Relaxed structures from a DFT study of interstitial Cl in SiC (P63mc)

They can include metastable forms and reference structures, such as a clean host or a free molecule. Learned potentials proposed many of the starting structures, and made any amorphous part.

A periodic cell (C92ClSi92, atomic moments summing to 0.4 μB), relaxed in r2SCAN:
185
Lattice="1.5389 7.9964 10.0772 10.7724 7.9964 0 -9.2335 10.6619 0" pbc="T T T"
Si -1.548 2.677 0.019
Si 1.538 2.66 -0.001
Si -3.084 5.337 0.008
Si 0.002 5.332 0.011
Si 1.545 7.994 0.013
Si 7.688 8 0.009
Si -0.002 10.657 0.006
Si 3.076 10.659 0.007
Si 6.152 10.667 0.009
Si 1.537 13.324 0
Si 4.613 13.328 0.003
C 3.101 5.278 1.845
C 4.693 8.013 1.82
C 1.544 2.654 1.885
C 0.005 5.332 1.906
C -4.629 7.995 1.883
C -1.556 8 1.878
C 1.584 7.976 1.919
C 7.716 7.995 1.89
C -6.155 10.653 1.883
C -3.083 10.652 1.877
C -0.005 10.652 1.892
C 3.078 10.654 1.896
C 6.161 10.662 1.896
C 9.236 10.667 1.901
C -4.609 13.299 1.873
C -1.539 13.319 1.884
C 1.538 13.32 1.889
C 4.614 13.324 1.89
C 7.693 13.33 1.897
C -3.067 15.984 1.885
C 0.005 15.989 1.885
C 3.072 15.99 1.883
C 1.547 18.655 1.884
Si 3.232 7.053 2.376
Si -1.54 4.442 2.53
Si 1.549 4.426 2.516
Si -3.097 7.11 2.525
Si -0.035 7.116 2.53
Si 6.197 7.102 2.51
Si -4.621 9.767 2.519
Si -1.552 9.77 2.519
Si 1.537 9.77 2.531
Si 4.624 9.768 2.509
Si 7.701 9.771 2.524
Si 10.775 9.768 2.52
Si -6.152 12.425 2.516
Si -3.073 12.419 2.515
Si -0.003 12.434 2.521
Si 3.077 12.433 2.523
Si 6.154 12.439 2.522
Si -4.587 15.06 2.503
Si -1.528 15.096 2.516
Si 1.539 15.098 2.518
Si 4.606 15.102 2.517
Si 0.017 17.766 2.518
Si 3.081 17.765 2.517
C 3.621 6.832 4.23
C 1.566 4.391 4.413
C -0.269 7.094 4.42
C -4.632 9.765 4.415
C -1.583 9.785 4.408
C 4.607 9.755 4.408
C 7.693 9.763 4.416
C 1.49 9.89 4.41
C -6.149 12.413 4.413
C -3.058 12.402 4.41
C 3.074 12.434 4.416
C 6.141 12.429 4.415
C 9.212 12.417 4.419
C -0.021 12.474 4.414
C -4.507 14.967 4.396
C -1.518 15.101 4.409
C 1.537 15.098 4.411
C 4.583 15.098 4.411
C 7.603 15.097 4.416
C -2.987 17.756 4.407
C 0.03 17.761 4.413
C 3.079 17.761 4.413
C 1.536 20.42 4.415
Cl 1.959 6.997 4.473
Si -0.039 5.308 5.047
Si 9.228 10.648 5.041
Si -3.096 10.652 5.042
Si 3.063 10.659 5.045
Si 6.151 10.656 5.035
Si -4.583 13.248 5.043
Si -1.547 13.336 5.041
Si 1.534 13.326 5.04
Si 4.604 13.324 5.038
Si 7.673 13.322 5.039
Si -5.997 15.795 5.035
Si -3.039 15.973 5.032
Si 0.012 15.987 5.04
Si 3.062 15.988 5.04
Si 6.103 15.989 5.041
Si 1.55 18.648 5.043
Si 4.61 18.643 5.042
Si -1.49 18.651 5.04
Si 3.08 21.29 5.038
Si -1.685 8.023 5.074
Si 4.754 8.002 5.054
Si -0.069 10.723 5.061
Si 0.858 8.439 5.347
C -3.094 10.668 6.933
C 3.065 10.665 6.928
C 6.151 10.657 6.921
C -4.619 13.318 6.932
C -1.551 13.341 6.93
C 1.535 13.331 6.929
C 4.609 13.325 6.925
C 7.686 13.322 6.925
C 10.765 13.33 6.927
C -6.143 15.993 6.901
C -3.08 15.995 6.921
C -0.001 15.99 6.93
C 3.067 15.991 6.93
C 6.129 15.996 6.929
C -4.624 18.661 6.923
C -1.534 18.658 6.928
C 1.54 18.655 6.933
C 4.609 18.657 6.933
C -0.001 21.319 6.929
C 3.076 21.318 6.929
C 1.483 8.044 7.047
C -0.03 10.709 6.962
C 9.175 15.996 6.963
Si 4.61 11.546 7.548
Si 6.149 14.214 7.549
Si -7.703 16.893 7.542
Si -0.075 8.93 7.615
Si 3.062 8.896 7.562
Si 7.691 11.546 7.554
Si -1.564 11.575 7.577
Si 1.526 11.563 7.572
Si -3.085 14.221 7.559
Si -0.004 14.216 7.563
Si 3.072 14.216 7.56
Si 9.216 14.219 7.565
Si -4.615 16.884 7.551
Si -1.538 16.88 7.554
Si 1.535 16.879 7.565
Si 4.599 16.882 7.561
Si 7.662 16.891 7.569
Si -3.076 19.546 7.557
Si 0.003 19.543 7.563
Si 3.074 19.544 7.566
Si 6.145 19.544 7.57
Si 1.537 22.209 7.558
Si 4.613 22.206 7.558
C 4.617 11.534 9.435
C 6.158 14.212 9.439
C -4.622 16.881 9.444
C -1.545 16.877 9.445
C 7.698 16.896 9.447
C -3.079 19.539 9.444
C -1.54 22.207 9.449
C 3.077 24.876 9.442
C 3.079 8.885 9.454
C -1.55 11.561 9.468
C 1.537 11.552 9.465
C -3.084 14.219 9.454
C -0.001 14.214 9.46
C 3.08 14.213 9.457
C 9.233 14.216 9.457
C 1.54 16.875 9.463
C 4.616 16.881 9.453
C 10.749 16.898 9.494
C -0.001 19.541 9.455
C 3.076 19.542 9.46
C 6.15 19.547 9.462
C 1.538 22.209 9.452
C 4.614 22.212 9.45
Si 4.621 13.304 10.047
Si 6.175 16.001 10.036
Si 1.533 7.999 10.071
Si 7.695 13.324 10.071
Si -3.086 15.994 10.074
Si -0.008 15.993 10.074
Si -4.62 18.656 10.073
Si -1.543 18.652 10.071
Si -3.078 21.312 10.066
Si -0.001 21.319 10.074
Si 1.541 23.988 10.073
Si 4.612 23.991 10.072

A periodic cell (C48ClSi48, atomic moments summing to 0.4 μB), relaxed in r2SCAN:
97
Lattice="0 0 10.0772 9.2335 5.3309 0 0 10.6619 0" pbc="T T T"
Si 1.586 8.001 0.002
Si 4.549 2.643 0.128
Si 6.152 5.442 0.149
Si 7.806 13.279 0.21
C 1.552 2.67 1.879
C 0.035 5.33 1.882
C 3.095 5.343 1.874
C 1.579 8 1.884
C 4.64 8.017 1.878
C 7.72 8.014 1.881
C 0.025 10.672 1.875
C 3.094 10.665 1.879
C 6.178 10.665 1.875
C 4.59 2.651 1.979
C 6.171 5.399 1.995
C 7.767 13.304 2.026
Si 0.014 1.787 2.517
Si 1.564 4.441 2.517
Si 4.613 4.463 2.532
Si 7.732 4.472 2.534
Si 0.083 7.082 2.549
Si 3.112 7.12 2.518
Si 6.177 7.175 2.545
Si 1.559 9.774 2.518
Si 4.631 9.787 2.517
Si 7.724 9.788 2.516
Si 3.052 12.42 2.54
Si 6.166 12.42 2.534
C 0.01 1.788 4.415
C 1.564 4.438 4.413
C 4.606 4.468 4.389
C 7.735 4.475 4.386
C 0.083 7.082 4.392
C 3.114 7.119 4.413
C 6.177 7.178 4.398
C 1.556 9.772 4.415
C 4.631 9.79 4.415
C 7.725 9.791 4.413
C 3.05 12.42 4.396
C 6.167 12.416 4.388
Si 4.592 2.651 4.943
Si 6.171 5.394 4.94
Si 7.757 13.314 4.907
Si 1.55 2.668 5.043
Si 0.036 5.332 5.042
Si 3.092 5.343 5.038
Si 1.577 7.997 5.041
Si 4.639 8.02 5.044
Si 7.717 8.019 5.045
Si 0.021 10.671 5.04
Si 3.09 10.665 5.042
Si 6.178 10.668 5.039
Si 6.103 3.595 6.645
C 7.837 13.265 6.724
C 4.536 2.638 6.817
C 6.147 5.447 6.802
C 1.548 2.667 6.928
C 0.037 5.319 6.927
C 3.098 5.338 6.928
C 1.589 7.998 6.924
C 4.634 8.02 6.929
C 7.716 8.009 6.93
C 0.01 10.662 6.934
C 3.094 10.67 6.928
C 6.178 10.678 6.932
Si 3.094 3.555 7.543
Si 4.64 6.237 7.539
Si 7.69 6.22 7.542
Si 0.043 8.868 7.528
Si 4.634 11.579 7.54
Si 7.743 11.559 7.526
Si 0.023 3.554 7.555
Si 1.567 6.224 7.556
Si 3.107 8.899 7.555
Si 6.178 8.897 7.555
Si 1.554 11.555 7.556
Cl 6.704 14.008 8.526
C 0.022 3.554 9.446
C 1.567 6.226 9.449
C 3.11 8.901 9.445
C 6.183 8.897 9.446
C 1.557 11.555 9.447
C 3.099 3.558 9.451
C 4.643 6.234 9.45
C 7.693 6.209 9.457
C 0.041 8.869 9.478
C 4.646 11.585 9.451
C 7.737 11.563 9.47
Si 1.55 2.666 10.07
C 6.113 3.608 10.069
Si 0.035 5.324 10.075
Si 3.099 5.34 10.067
Si 4.64 8.02 10.069
Si 7.717 8.006 10.072
Si 0.02 10.658 10.069
Si 3.097 10.672 10.069
Si 6.185 10.675 10.068

A periodic cell (C48ClSi48, atomic moments summing to 0.4 μB), relaxed in r2SCAN:
97
Lattice="0 0 10.0772 9.2335 5.3309 0 0 10.6619 0" pbc="T T T"
Si 1.528 2.655 0.014
Si 4.62 2.679 0.011
Si 1.553 7.99 0.011
Si 7.696 7.995 0.002
Si 0.02 10.646 0.01
Si 3.083 10.666 0.021
Si 6.153 10.684 0.01
Si 9.221 10.653 0.014
Si 7.703 13.325 0.02
C 3.566 5.611 1.653
C 1.467 2.529 1.873
C 4.611 2.697 1.9
C 6.299 5.344 1.875
C 1.567 7.972 1.9
C 7.67 7.981 1.877
C 4.701 8.111 1.876
C 0.019 10.601 1.893
C 3.076 10.671 1.907
C 6.112 10.707 1.893
C 9.079 10.662 1.872
C 7.705 13.318 1.906
Si 3.047 1.793 2.541
Si 4.822 4.465 2.489
Si 9.177 7.014 2.534
Si 0.002 7.069 2.54
Si 6.173 7.116 2.517
Si 3.203 7.271 2.491
Si 1.55 9.764 2.532
Si 4.62 9.838 2.53
Si 7.585 9.769 2.534
Si 6.155 12.451 2.532
Si 7.754 15.072 2.529
Si 0.739 3.977 2.771
Cl 2.467 4.984 2.757
C 3.058 1.784 4.438
C 4.643 4.452 4.404
C 9.201 7.048 4.438
C 3.102 7.124 4.407
C 6.149 7.102 4.413
C 1.535 9.761 4.425
C 4.598 9.786 4.42
C 7.628 9.773 4.438
C 6.145 12.44 4.425
C 9.232 12.414 4.437
C 7.698 15.079 4.419
C 1.361 4.338 4.622
Si 4.611 2.675 5.041
Si 3.051 5.312 5.041
Si 6.172 5.329 5.045
Si 1.546 7.984 5.042
Si 4.625 8.009 5.046
Si 7.68 7.986 5.046
Si 1.494 2.591 5.128
Si 3.067 10.66 5.053
Si 6.118 10.672 5.063
Si 9.149 10.657 5.128
Si 7.69 13.316 5.051
Si 9.225 15.952 5.064
C 4.614 2.672 6.933
C 3.082 5.331 6.937
C 6.175 5.33 6.921
C 1.545 7.988 6.934
C 4.628 8.01 6.922
C 7.697 7.996 6.932
C 0.007 10.641 6.945
C 3.075 10.658 6.939
C 6.143 10.676 6.945
C 7.692 13.324 6.938
C 1.533 2.63 6.991
C 9.203 10.673 6.991
Si 4.65 6.236 7.528
Si 3.075 3.546 7.569
Si 6.159 3.558 7.564
Si 1.534 6.218 7.571
Si 7.713 6.217 7.56
Si 0.002 8.87 7.573
Si 3.085 8.881 7.564
Si 6.165 8.899 7.56
Si 9.229 8.881 7.583
Si 1.541 11.524 7.594
Si 4.607 11.557 7.573
Si 7.675 11.562 7.594
C 7.733 6.222 9.447
C 4.693 6.262 9.397
C 6.179 8.915 9.447
C 0.001 3.552 9.467
C 3.081 3.564 9.47
C 6.167 3.561 9.462
C 1.551 6.213 9.472
C 0.012 8.873 9.465
C 3.091 8.886 9.462
C 1.55 11.537 9.47
C 4.613 11.565 9.465
C 7.69 11.562 9.47
Si 3.153 5.372 9.958
Si 6.205 5.344 10.064
Si 4.656 8.03 10.064

A periodic cell (C48ClSi48, charge +1), relaxed in HSE06:
97
Lattice="0 0 10.0772 9.2335 5.3309 0 0 10.6619 0" pbc="T T T"
Si 1.528 2.647 0.003
Si 0.002 5.33 0.015
Si 3.072 5.324 0.013
Si 4.622 7.993 0.01
Si 6.161 10.668 0.014
Si 4.62 13.326 0.014
Si 7.706 13.348 0.002
Cl 8.698 5.643 0.975
C 1.53 2.634 1.913
C 0.004 5.33 1.899
C 3.076 5.323 1.893
C 6.169 5.324 1.928
C 1.539 8.001 1.893
C 4.623 7.992 1.894
C 7.71 7.987 1.928
C 3.073 10.655 1.896
C 6.162 10.667 1.893
C 4.618 13.325 1.898
C 7.715 13.352 1.912
Si 1.54 4.439 2.523
Si 4.608 4.439 2.526
Si 0.006 7.104 2.536
Si 3.085 7.096 2.515
Si 6.155 7.108 2.544
Si 4.632 9.77 2.516
Si 7.692 9.78 2.526
C 0.049 10.63 2.504
Si 3.084 12.43 2.536
Si 6.156 12.439 2.521
Si 1.627 9.719 2.645
Si 0.024 1.86 2.739
Si 7.631 15.041 2.738
C 4.599 4.43 4.413
C 1.54 4.453 4.414
C 0.003 7.112 4.429
C 3.093 7.098 4.406
C 6.162 7.104 4.434
C 4.632 9.763 4.407
C 7.698 9.794 4.413
C 3.078 12.431 4.43
C 6.146 12.43 4.413
C 1.575 9.751 4.52
C 0.007 1.828 4.582
C 7.654 15.074 4.581
Si 0.004 5.335 5.047
Si 3.079 5.329 5.042
Si 1.566 7.963 5.049
Si 4.623 7.992 5.043
Si 3.12 10.654 5.05
Si 6.159 10.661 5.041
Si 4.617 13.323 5.047
Si 1.57 2.704 5.072
Si 6.107 5.324 5.059
Si 7.676 8.042 5.059
Si 0.007 10.659 5.098
Si 7.675 13.284 5.071
C 1.569 2.711 6.929
C 0.005 5.326 6.939
C 3.082 5.326 6.934
C 6.103 5.319 6.91
C 1.578 7.952 6.91
C 4.62 7.994 6.935
C 7.68 8.049 6.909
C 3.139 10.649 6.91
C 6.161 10.659 6.933
C 4.625 13.325 6.939
C 7.671 13.28 6.929
C 0.018 10.654 7.04
Si 7.584 6.284 7.425
Si 0.012 8.735 7.47
Si 1.68 11.618 7.471
Si 0.005 3.556 7.567
Si 3.105 3.567 7.585
Si 1.55 6.193 7.576
Si 4.598 6.224 7.577
Si 3.09 8.878 7.562
Si 6.143 8.898 7.577
Si 7.695 11.523 7.585
Si 4.647 11.555 7.577
Si 6.157 14.212 7.566
Si 0.05 10.637 9.125
C 7.589 6.282 9.235
C 0.023 8.802 9.322
C 1.629 11.577 9.322
C 0.001 3.548 9.461
C 3.077 3.548 9.478
C 6.163 3.56 9.46
C 1.542 6.213 9.468
C 4.605 6.216 9.47
C 3.086 8.881 9.454
C 6.155 8.897 9.47
C 4.627 11.553 9.469
C 7.7 11.556 9.478
Si 6.146 5.333 10.067
Si 1.551 7.997 10.069
Si 7.69 8.004 10.067
Si 3.086 10.652 10.071

A periodic cell (C48ClSi48, net moment 1 μB), relaxed in HSE06:
97
Lattice="0 0 10.0772 9.2335 5.3309 0 0 10.6619 0" pbc="T T T"
Si 0.009 5.338 0.002
Si 9.226 5.344 0.019
Si 1.545 8.003 0.002
Si 3.082 10.662 0.002
Si 7.677 13.337 0.012
C 3.103 5.283 1.837
C 4.701 8.018 1.809
C 1.552 2.659 1.879
C 0.015 5.338 1.9
C 6.159 5.333 1.883
C 1.592 7.978 1.913
C 7.723 8.001 1.875
C 0.003 10.662 1.899
C 3.085 10.654 1.89
C 6.169 10.656 1.884
C 4.621 13.303 1.872
C 7.68 13.334 1.888
Si 3.238 7.057 2.364
Si 0.014 1.78 2.519
Si 1.554 4.432 2.513
Si 4.642 4.402 2.502
Si 7.692 4.445 2.52
Si 6.199 7.11 2.505
Si 1.543 9.77 2.527
Si 4.628 9.768 2.503
Si 7.707 9.771 2.518
Si 3.082 12.427 2.518
Si 6.151 12.425 2.521
Si 9.207 12.452 2.53
C 3.616 6.831 4.222
C 4.717 4.303 4.394
C 1.571 4.4 4.409
C 7.677 4.457 4.407
C 6.237 7.103 4.404
C 9.23 7.142 4.408
C 4.606 9.749 4.404
C 7.688 9.759 4.41
C 1.494 9.887 4.407
C 3.068 12.415 4.412
C 6.099 12.39 4.408
C 8.976 12.437 4.422
Cl 1.963 6.996 4.46
Si 1.541 2.641 5.034
Si 3.235 5.133 5.032
Si 6.171 5.327 5.032
Si 7.725 8.007 5.038
Si 3.068 10.649 5.042
Si 6.155 10.645 5.033
Si 9.206 10.651 5.042
Si 4.61 13.247 5.041
Si 9.178 5.399 5.056
Si 4.748 8.004 5.05
Si 7.553 13.351 5.072
Si 0.863 8.441 5.346
C 1.532 2.669 6.921
C 4.602 2.657 6.926
C 3.088 5.335 6.899
C 6.15 5.34 6.922
C 4.612 8.005 6.921
C 7.691 8.013 6.923
C 3.068 10.668 6.928
C 6.149 10.669 6.92
C 9.228 10.673 6.924
C 9.209 5.376 6.956
C 1.485 8.049 7.047
C 7.641 13.339 6.965
Si 3.069 3.546 7.547
Si 1.533 6.237 7.54
Si 4.618 6.228 7.544
Si 6.162 8.902 7.547
Si 1.529 0.901 7.569
Si 0.001 3.562 7.557
Si 6.123 3.563 7.573
Si 7.68 6.248 7.571
Si 3.066 8.9 7.56
Si 4.611 11.548 7.561
Si 7.683 11.562 7.564
Si 9.164 14.263 7.625
C 3.079 3.543 9.43
C 1.546 6.221 9.443
C 4.617 6.226 9.433
C 6.18 8.901 9.426
C 0.01 3.56 9.451
C 6.141 3.565 9.459
C 7.688 6.229 9.46
C 3.09 8.892 9.451
C 1.54 11.548 9.46
C 4.622 11.547 9.451
C 7.701 11.559 9.459
C 9.212 14.233 9.506
Si 3.082 5.314 10.039
Si 4.648 8.014 10.026
Si 1.543 2.663 10.072
Si 6.149 5.34 10.075
Si 7.704 8.006 10.069
Si 6.164 10.665 10.073
Si 4.613 13.321 10.068

A periodic cell (C48ClSi48, charge -1), relaxed in HSE06:
97
Lattice="0 0 10.0772 9.2335 5.3309 0 0 10.6619 0" pbc="T T T"
Si 0.011 5.334 0.001
Si 9.226 5.337 0.011
Si 3.086 10.663 0.003
Si 7.686 13.342 0.002
C 3.103 5.282 1.838
C 4.7 8.017 1.812
C 1.552 2.657 1.883
C 0.015 5.331 1.893
C 6.155 5.334 1.879
C 1.59 7.979 1.906
C 7.723 8 1.879
C 0.003 10.66 1.892
C 3.089 10.654 1.886
C 6.171 10.657 1.886
C 4.622 13.302 1.874
C 7.681 13.335 1.88
Si 3.232 7.058 2.372
Si 0.014 1.772 2.528
Si 1.553 4.431 2.514
Si 4.642 4.403 2.505
Si 7.69 4.447 2.519
Si 6.197 7.108 2.508
Si 1.545 9.77 2.532
Si 4.629 9.769 2.505
Si 7.709 9.77 2.522
Si 3.084 12.425 2.522
Si 6.158 12.428 2.528
Si 9.205 12.446 2.529
C 3.613 6.837 4.223
C 4.709 4.306 4.396
C 1.567 4.396 4.408
C 7.657 4.467 4.392
C 6.235 7.102 4.405
C 9.23 7.122 4.415
C 4.612 9.753 4.405
C 7.686 9.75 4.413
C 1.512 9.885 4.394
C 3.073 12.416 4.414
C 6.113 12.399 4.413
C 8.969 12.407 4.399
Cl 1.95 7.011 4.463
Si 1.538 2.633 5.033
Si 3.225 5.141 5.028
Si 6.166 5.327 5.029
Si 4.748 8.007 5.05
Si 7.728 7.997 5.039
Si 3.064 10.644 5.039
Si 9.203 10.65 5.037
Si 6.16 10.651 5.033
Si 4.618 13.248 5.041
Si 9.178 5.348 5.082
Si 7.593 13.372 5.089
Si 0.813 8.467 5.374
C 1.536 2.674 6.921
C 4.6 2.657 6.927
C 3.09 5.331 6.897
C 6.151 5.341 6.924
C 4.619 8.007 6.92
C 7.688 8.019 6.923
C 3.067 10.668 6.93
C 6.148 10.669 6.92
C 9.229 10.674 6.924
C 9.205 5.413 6.979
C 7.62 13.328 6.981
C 1.515 8.032 7.054
Si 3.069 3.548 7.541
Si 1.541 6.241 7.541
Si 4.616 6.23 7.541
Si 6.161 8.904 7.543
Si 1.526 0.908 7.572
Si 0.002 3.56 7.553
Si 6.121 3.559 7.575
Si 7.681 6.259 7.579
Si 3.068 8.893 7.56
Si 4.61 11.549 7.558
Si 7.681 11.564 7.564
Si 9.165 14.268 7.556
C 3.08 3.544 9.43
C 0.011 3.556 9.449
C 1.545 6.217 9.445
C 4.614 6.229 9.431
C 6.181 8.902 9.427
C 4.625 11.549 9.45
C 6.139 3.568 9.461
C 7.682 6.231 9.466
C 3.095 8.896 9.454
C 1.545 11.55 9.464
C 7.703 11.557 9.46
C 9.214 14.234 9.48
Si 3.079 5.315 10.041
Si 4.646 8.016 10.028
Si 1.544 2.661 10.075
Si 6.145 5.342 10.075
Si 1.54 8.007 10.069
Si 7.705 8.005 10.073
Si 6.167 10.667 10.074
Si 4.615 13.322 10.07

A periodic cell (C48ClSi48, charge +1), relaxed in DD-RSH-CAM:
97
Lattice="0 0 10.0772 9.2335 5.3309 0 0 10.6619 0" pbc="T T T"
Si 1.527 2.647 0.003
Si 0.002 5.33 0.015
Si 3.073 5.324 0.013
Si 4.623 7.993 0.011
Si 6.161 10.668 0.014
Si 4.62 13.325 0.014
Si 7.706 13.349 0.002
Cl 8.696 5.645 0.974
C 1.531 2.634 1.913
C 0.004 5.33 1.899
C 3.076 5.323 1.893
C 6.168 5.324 1.929
C 1.539 8.001 1.893
C 4.623 7.992 1.894
C 7.71 7.987 1.929
C 3.073 10.655 1.895
C 6.162 10.667 1.893
C 4.618 13.325 1.898
C 7.715 13.351 1.911
Si 1.54 4.439 2.523
Si 4.607 4.439 2.526
Si 0.006 7.104 2.536
Si 3.085 7.096 2.515
Si 6.155 7.108 2.544
Si 4.632 9.77 2.516
Si 7.692 9.78 2.526
C 0.049 10.63 2.502
Si 3.084 12.43 2.536
Si 6.155 12.439 2.521
Si 1.626 9.72 2.643
Si 0.024 1.858 2.737
Si 7.632 15.042 2.736
C 4.599 4.43 4.413
C 1.54 4.453 4.414
C 0.003 7.113 4.43
C 3.093 7.098 4.406
C 6.163 7.103 4.435
C 4.632 9.763 4.407
C 7.698 9.794 4.413
C 3.077 12.431 4.43
C 6.146 12.431 4.413
C 1.576 9.751 4.519
C 0.007 1.829 4.58
C 7.653 15.074 4.58
Si 0.004 5.335 5.047
Si 3.079 5.329 5.041
Si 1.566 7.964 5.049
Si 4.623 7.992 5.043
Si 3.119 10.653 5.05
Si 6.159 10.661 5.041
Si 4.616 13.323 5.047
Si 1.569 2.704 5.071
Si 6.107 5.324 5.059
Si 7.676 8.042 5.059
Si 0.007 10.659 5.097
Si 7.674 13.284 5.071
C 1.569 2.711 6.928
C 0.005 5.326 6.939
C 3.082 5.326 6.934
C 6.103 5.319 6.909
C 1.578 7.952 6.91
C 4.62 7.994 6.935
C 7.679 8.049 6.909
C 3.139 10.649 6.91
C 6.161 10.659 6.934
C 4.625 13.325 6.939
C 7.672 13.28 6.928
C 0.018 10.654 7.041
Si 7.584 6.284 7.426
Si 0.012 8.734 7.471
Si 1.681 11.618 7.472
Si 0.005 3.556 7.567
Si 3.105 3.567 7.586
Si 1.55 6.193 7.576
Si 4.599 6.224 7.577
Si 3.09 8.878 7.562
Si 6.143 8.898 7.577
Si 7.695 11.523 7.585
Si 4.647 11.555 7.578
Si 6.158 14.212 7.566
Si 0.05 10.638 9.128
C 7.588 6.283 9.235
C 0.023 8.802 9.323
C 1.629 11.577 9.322
C 0.002 3.549 9.461
C 3.077 3.548 9.479
C 6.163 3.559 9.46
C 1.542 6.213 9.469
C 4.605 6.216 9.471
C 3.087 8.881 9.454
C 6.156 8.897 9.471
C 4.628 11.552 9.47
C 7.701 11.556 9.478
Si 6.147 5.332 10.067
Si 1.551 7.997 10.068
Si 7.691 8.004 10.068
Si 3.086 10.651 10.07

A periodic cell (C48ClSi48, net moment 1 μB), relaxed in DD-RSH-CAM:
97
Lattice="0 0 10.0772 9.2335 5.3309 0 0 10.6619 0" pbc="T T T"
Si 0.009 5.338 0.002
Si 9.226 5.344 0.019
Si 1.545 8.003 0.002
Si 3.082 10.662 0.002
Si 7.677 13.337 0.012
C 3.103 5.283 1.837
C 4.7 8.018 1.81
C 0.003 0.001 1.899
C 1.552 2.659 1.879
C 0.014 5.338 1.9
C 6.159 5.333 1.883
C 1.591 7.979 1.914
C 7.723 8.001 1.875
C 3.085 10.654 1.89
C 6.169 10.656 1.884
C 4.621 13.303 1.872
C 7.68 13.334 1.888
Si 3.238 7.057 2.365
Si 0.013 1.78 2.519
Si 1.554 4.432 2.513
Si 4.642 4.402 2.502
Si 7.692 4.445 2.52
Si 6.198 7.11 2.505
Si 1.543 9.771 2.527
Si 4.628 9.768 2.503
Si 7.706 9.771 2.518
Si 3.082 12.427 2.518
Si 6.151 12.425 2.521
Si 9.207 12.451 2.53
C 3.615 6.831 4.223
C 4.717 4.303 4.395
C 1.571 4.401 4.409
C 7.677 4.457 4.407
C 6.236 7.103 4.404
C 9.229 7.143 4.409
C 4.606 9.749 4.404
C 7.688 9.759 4.41
C 1.494 9.888 4.407
C 3.068 12.415 4.412
C 6.099 12.39 4.409
C 8.975 12.437 4.422
Cl 1.962 6.995 4.459
Si 1.541 2.641 5.034
Si 3.234 5.133 5.032
Si 6.171 5.327 5.032
Si 7.724 8.007 5.038
Si 3.068 10.649 5.043
Si 6.155 10.645 5.033
Si 9.206 10.651 5.043
Si 4.61 13.248 5.041
Si 9.178 5.4 5.055
Si 4.747 8.004 5.051
Si 7.553 13.351 5.072
Si 0.868 8.439 5.345
C 1.533 2.668 6.921
C 4.602 2.657 6.926
C 3.088 5.335 6.899
C 6.15 5.34 6.922
C 4.612 8.005 6.921
C 7.691 8.013 6.923
C 3.068 10.668 6.928
C 6.149 10.669 6.92
C 9.228 10.673 6.924
C 9.21 5.376 6.955
C 1.485 8.049 7.046
C 7.642 13.339 6.964
Si 3.069 3.546 7.546
Si 1.534 6.237 7.54
Si 4.618 6.228 7.544
Si 6.162 8.902 7.547
Si 1.529 0.901 7.568
Si 0.001 3.561 7.557
Si 6.124 3.562 7.573
Si 7.681 6.248 7.571
Si 3.066 8.9 7.56
Si 4.611 11.548 7.561
Si 7.683 11.562 7.564
Si 9.164 14.263 7.625
C 3.079 3.544 9.43
C 1.546 6.221 9.443
C 4.617 6.227 9.433
C 6.18 8.901 9.426
C 0.01 3.56 9.451
C 6.142 3.565 9.459
C 7.688 6.229 9.46
C 3.09 8.893 9.451
C 1.54 11.548 9.46
C 4.622 11.547 9.451
C 7.701 11.559 9.459
C 9.212 14.233 9.506
Si 3.082 5.314 10.039
Si 4.648 8.014 10.026
Si 1.543 2.663 10.072
Si 6.149 5.34 10.075
Si 7.704 8.006 10.069
Si 6.164 10.666 10.073
Si 4.613 13.321 10.068

A periodic cell (C48ClSi48, charge -1), relaxed in DD-RSH-CAM:
97
Lattice="0 0 10.0772 9.2335 5.3309 0 0 10.6619 0" pbc="T T T"
Si 0.011 5.334 0.001
Si 9.226 5.337 0.011
Si 3.086 10.663 0.003
Si 7.686 13.342 0.003
C 3.103 5.283 1.839
C 4.7 8.017 1.812
C 1.552 2.657 1.883
C 0.015 5.331 1.893
C 6.155 5.334 1.879
C 1.589 7.979 1.907
C 7.723 8 1.878
C 0.003 10.661 1.893
C 3.089 10.654 1.886
C 6.171 10.657 1.886
C 4.622 13.303 1.874
C 7.681 13.335 1.881
Si 3.231 7.058 2.373
Si 0.013 1.773 2.528
Si 1.553 4.431 2.514
Si 4.641 4.403 2.505
Si 7.69 4.447 2.519
Si 6.196 7.108 2.508
Si 1.544 9.771 2.532
Si 4.629 9.769 2.505
Si 7.708 9.77 2.522
Si 3.084 12.425 2.522
Si 6.158 12.428 2.528
Si 9.205 12.446 2.53
C 3.611 6.837 4.223
C 4.709 4.306 4.397
C 1.567 4.397 4.408
C 7.659 4.466 4.393
C 6.234 7.102 4.405
C 9.229 7.125 4.415
C 4.61 9.752 4.405
C 7.686 9.751 4.413
C 1.511 9.886 4.395
C 3.072 12.416 4.415
C 6.112 12.399 4.413
C 8.969 12.407 4.399
Cl 1.949 7.011 4.463
Si 1.538 2.634 5.033
Si 3.225 5.142 5.028
Si 6.166 5.326 5.029
Si 4.747 8.007 5.05
Si 7.727 7.998 5.038
Si 3.064 10.645 5.039
Si 6.16 10.651 5.033
Si 9.203 10.65 5.037
Si 4.617 13.249 5.041
Si 9.179 5.352 5.08
Si 7.591 13.37 5.088
Si 0.818 8.464 5.372
C 1.536 2.673 6.921
C 4.601 2.657 6.926
C 3.09 5.332 6.897
C 6.151 5.34 6.924
C 4.619 8.007 6.92
C 7.688 8.018 6.923
C 3.066 10.667 6.93
C 6.148 10.669 6.92
C 9.23 10.674 6.924
C 9.206 5.41 6.977
C 7.622 13.328 6.98
C 1.515 8.033 7.054
Si 3.07 3.548 7.541
Si 1.542 6.241 7.542
Si 4.616 6.23 7.541
Si 6.162 8.903 7.542
Si 1.526 0.908 7.572
Si 0.002 3.56 7.553
Si 6.122 3.558 7.575
Si 7.682 6.258 7.578
Si 3.068 8.892 7.56
Si 4.611 11.549 7.558
Si 7.681 11.564 7.564
Si 9.166 14.267 7.559
C 3.08 3.544 9.43
C 0.011 3.556 9.449
C 1.545 6.217 9.446
C 4.614 6.229 9.431
C 6.181 8.902 9.427
C 4.625 11.549 9.45
C 6.14 3.568 9.461
C 7.682 6.231 9.466
C 3.095 8.896 9.454
C 1.545 11.549 9.464
C 7.703 11.557 9.46
C 9.215 14.235 9.481
Si 3.08 5.315 10.041
Si 4.646 8.017 10.028
Si 1.544 2.661 10.074
Si 6.146 5.342 10.075
Si 1.54 8.007 10.07
Si 7.704 8.005 10.072
Si 6.167 10.667 10.074
Si 4.615 13.322 10.069
